Relaxed structures: R-3c Fe2O3(0001) on P3121 GaPO4(0001)

2 cells of Fe2O3(0001) on 2 of GaPO4(0001), with [1-210] along [1-210]; the film is strained by −3.0% and −3.0% in the plane and +2.0% along its normal. The learned potential PET-MAD placed the film on the substrate, for up to three pairs of terminations. DFT then relaxed up to 6 Å on each side of the interface, with the rest of the substrate held and the rest of the film rigid, and the same atoms of each slab alone.

The interface (40 Fe, 12 Ga, 108 O and 12 P atoms), relaxed in r2SCAN+rVV10:
172
Lattice="2.4212 4.1936 0 -7.2635 4.1936 0 0 0 57.6" pbc="T T F"
O -1.464 2.099 6.638
O -3.895 6.525 6.891
O 0.728 1.826 7.92
P -0.837 1.949 7.937
Ga -5.223 7.281 7.906
O -1.665 5.71 8.006
P -3.115 5.874 8.097
O -3.901 4.631 8.562
O 1.206 4.619 8.578
O -1.217 2.87 9.123
O -3.678 7.025 9.199
Ga -0.253 4.249 9.817
Ga -5.021 4.179 9.907
O -6.046 5.518 10.59
O -1.23 5.543 10.591
O 0.737 3.635 11.295
O -4.097 3.656 11.389
P -3.514 2.301 11.778
P 1.329 2.301 11.778
O -2.047 2.497 12.17
O -4.468 6.691 12.17
O 0.598 1.702 12.983
O -1.823 5.895 12.983
Ga -1.096 1.898 13.616
Ga -3.517 6.092 13.616
O -4.194 4.527 14.249
O 0.649 4.527 14.249
O -1.139 3.021 15.062
O -3.56 7.215 15.062
P -5.078 4.194 15.455
P -0.236 4.194 15.455
O -5.982 5.366 15.848
O -1.139 5.366 15.848
O -4.194 3.86 16.661
O 0.649 3.86 16.661
Ga -3.517 2.295 17.294
Ga 1.325 2.295 17.294
O -1.823 2.492 17.927
O -4.244 6.685 17.927
O 0.374 1.696 18.739
O -2.047 5.89 18.739
P -1.093 1.893 19.132
P -3.514 6.086 19.132
O -4.077 4.718 19.525
O 0.765 4.718 19.525
O -1.246 2.825 20.338
O -3.667 7.018 20.338
Ga -5.071 4.194 20.971
Ga -0.229 4.194 20.971
O -6.089 5.562 21.604
O -1.246 5.562 21.604
O -4.077 3.67 22.417
O 0.765 3.67 22.417
P -3.502 2.303 22.811
P 1.318 2.297 22.814
O -2.035 2.522 23.204
O -4.472 6.68 23.197
O 0.593 1.694 24.028
O -1.815 5.894 24.015
Ga -3.52 6.03 24.599
Ga -1.106 1.903 24.659
O -4.084 4.426 25.24
O 0.458 4.577 25.16
O -3.588 7.207 25.998
O -1.06 2.916 26.175
P -5.014 4.095 26.412
P -0.219 4.167 26.474
O -1.19 5.246 26.998
O -5.7 5.325 27.01
O 0.876 3.905 27.5
O -4.166 3.599 27.629
Ga -1.581 6.121 28.558
Fe -4.874 5.273 28.775
Fe 0.946 4.173 29.331
O -3.173 5.761 29.425
O -0.82 4.333 29.88
O -0.625 1.42 30.011
O -3.218 2.663 30.027
O -5.646 4.262 30.039
O -5.516 6.823 29.957
Fe -1.524 2.85 30.807
Fe -3.823 6.944 30.893
Fe -6.389 5.571 31.364
Fe -1.381 5.565 31.437
O 0.003 2.806 32.276
O -2.242 4.094 32.279
O -4.657 5.662 32.264
O -2.405 6.919 32.312
O -4.641 8.261 32.33
O -2.206 1.48 32.353
Fe 0.953 4.146 33.21
Fe -3.916 4.173 33.168
Fe -1.485 2.771 33.767
Fe -3.902 6.956 33.775
O -3.18 2.858 34.635
O -5.601 7.052 34.635
O -0.76 1.261 34.678
O -5.354 4.156 34.658
O -0.511 4.156 34.658
O -3.181 5.455 34.678
Fe -6.327 5.548 35.532
Fe -1.485 5.548 35.532
Fe -3.909 4.162 36.111
Fe 0.934 4.162 36.111
O 0.209 2.658 37.007
O -7.055 4.255 36.964
O -2.213 4.255 36.964
O -4.881 5.554 36.985
O -0.039 5.554 36.985
O -2.212 6.852 37.007
Fe -1.487 2.753 37.862
Fe -3.908 6.946 37.862
Fe -6.327 5.561 38.439
Fe -1.484 5.561 38.439
O -0.759 1.46 39.293
O -2.933 2.758 39.316
O -5.602 4.057 39.336
O -0.76 4.057 39.336
O -3.18 5.654 39.293
O -5.354 6.952 39.316
Fe -3.906 4.15 40.19
Fe 0.937 4.15 40.19
Fe -1.487 2.764 40.769
Fe -3.909 6.957 40.769
O -4.634 2.857 41.622
O 0.208 2.857 41.622
O -2.46 4.157 41.643
O 2.382 4.157 41.643
O -4.633 5.454 41.665
O 0.209 5.454 41.665
Fe -6.329 5.549 42.52
Fe -1.487 5.549 42.52
Fe -3.905 4.163 43.097
Fe 0.937 4.163 43.097
O -0.511 1.36 43.974
O -3.181 2.659 43.994
O -5.601 4.256 43.951
O -0.759 4.256 43.951
O -2.932 5.554 43.974
O -5.602 6.853 43.994
Fe -1.485 2.752 44.848
Fe -3.906 6.946 44.848
Fe -6.33 5.56 45.427
Fe -1.487 5.56 45.427
O -2.213 1.459 46.28
O -0.039 2.759 46.301
O -2.212 4.056 46.323
O -4.634 5.653 46.28
O -2.46 6.952 46.301
O -4.633 8.249 46.323
Fe -3.908 4.148 47.175
Fe 0.935 4.148 47.175
Fe -1.488 2.755 47.703
Fe -3.909 6.948 47.703
O -0.733 1.256 48.597
O -3.171 2.842 48.582
O -5.41 4.164 48.595
O -0.568 4.164 48.595
O -3.154 5.449 48.597
O -5.592 7.036 48.582
Fe -6.332 5.549 49.615
Fe -1.49 5.549 49.615
Fe -3.913 4.151 49.941
Fe 0.93 4.151 49.941
O -4.587 2.692 50.894
O 0.255 2.692 50.894
O -7.151 4.29 50.892
O -2.309 4.29 50.892
O -4.835 5.468 50.895
O 0.007 5.468 50.895
Fe -1.488 2.753 51.095
Fe -3.91 6.946 51.095

The strained slab of R-3c Fe2O3(0001) alone (40 Fe and 60 O atoms), relaxed in r2SCAN+rVV10:
100
Lattice="2.4212 4.1936 0 -7.2635 4.1936 0 0 0 34.56" pbc="T T F"
Fe -3.901 4.15 6.294
Fe 0.942 4.15 6.294
O -0.578 1.407 6.755
O -3.094 2.645 6.758
O -5.608 4.205 6.756
O -0.765 4.205 6.756
O -2.999 5.6 6.755
O -5.515 6.839 6.758
Fe -1.478 2.751 7.726
Fe -3.899 6.945 7.726
Fe -6.321 5.547 8.095
Fe -1.478 5.547 8.095
O -2.245 1.445 9.098
O 0.034 2.737 9.098
O -2.222 4.072 9.107
O -4.667 5.639 9.098
O -2.387 6.931 9.098
O -4.644 8.266 9.107
Fe -3.902 4.146 9.997
Fe 0.94 4.146 9.997
Fe -1.483 2.752 10.575
Fe -3.904 6.945 10.575
O -3.179 2.844 11.437
O -5.6 7.037 11.437
O -0.759 1.247 11.479
O -5.352 4.141 11.46
O -0.51 4.141 11.46
O -3.18 5.44 11.479
Fe -6.326 5.534 12.334
Fe -1.483 5.534 12.334
Fe -3.907 4.147 12.912
Fe 0.935 4.147 12.912
O 0.21 2.643 13.808
O -7.054 4.241 13.766
O -2.212 4.241 13.766
O -4.88 5.54 13.787
O -0.037 5.54 13.787
O -2.211 6.837 13.808
Fe -1.486 2.738 14.664
Fe -3.907 6.932 14.664
Fe -6.325 5.546 15.241
Fe -1.483 5.546 15.241
O -0.758 1.446 16.095
O -2.931 2.743 16.117
O -5.601 4.043 16.137
O -0.759 4.043 16.137
O -3.179 5.639 16.095
O -5.352 6.937 16.117
Fe -3.904 4.136 16.992
Fe 0.938 4.136 16.992
Fe -1.486 2.749 17.57
Fe -3.907 6.943 17.57
O -4.633 2.843 18.424
O 0.209 2.843 18.424
O -2.459 4.142 18.445
O 2.384 4.142 18.445
O -4.632 5.439 18.466
O 0.21 5.439 18.466
Fe -6.328 5.534 19.322
Fe -1.486 5.534 19.322
Fe -3.904 4.148 19.898
Fe 0.938 4.148 19.898
O -0.51 1.346 20.776
O -3.18 2.645 20.795
O -5.6 4.242 20.753
O -0.758 4.242 20.753
O -2.931 5.539 20.776
O -5.601 6.838 20.795
Fe -1.483 2.738 21.65
Fe -3.904 6.931 21.65
Fe -6.329 5.545 22.228
Fe -1.486 5.545 22.228
O -2.212 1.445 23.082
O -0.037 2.744 23.103
O -2.211 4.041 23.124
O -4.633 5.638 23.082
O -2.459 6.938 23.103
O -4.632 8.235 23.124
Fe -3.906 4.134 23.977
Fe 0.936 4.134 23.977
Fe -1.486 2.74 24.505
Fe -3.908 6.934 24.505
O -0.732 1.241 25.399
O -3.17 2.828 25.383
O -5.409 4.149 25.397
O -0.567 4.149 25.397
O -3.153 5.435 25.399
O -5.591 7.021 25.383
Fe -6.331 5.534 26.417
Fe -1.489 5.534 26.417
Fe -3.911 4.136 26.742
Fe 0.931 4.136 26.742
O -4.586 2.677 27.695
O 0.256 2.677 27.695
O -7.15 4.276 27.693
O -2.308 4.276 27.693
O -4.834 5.453 27.697
O 0.009 5.453 27.697
Fe -1.487 2.738 27.897
Fe -3.908 6.932 27.897
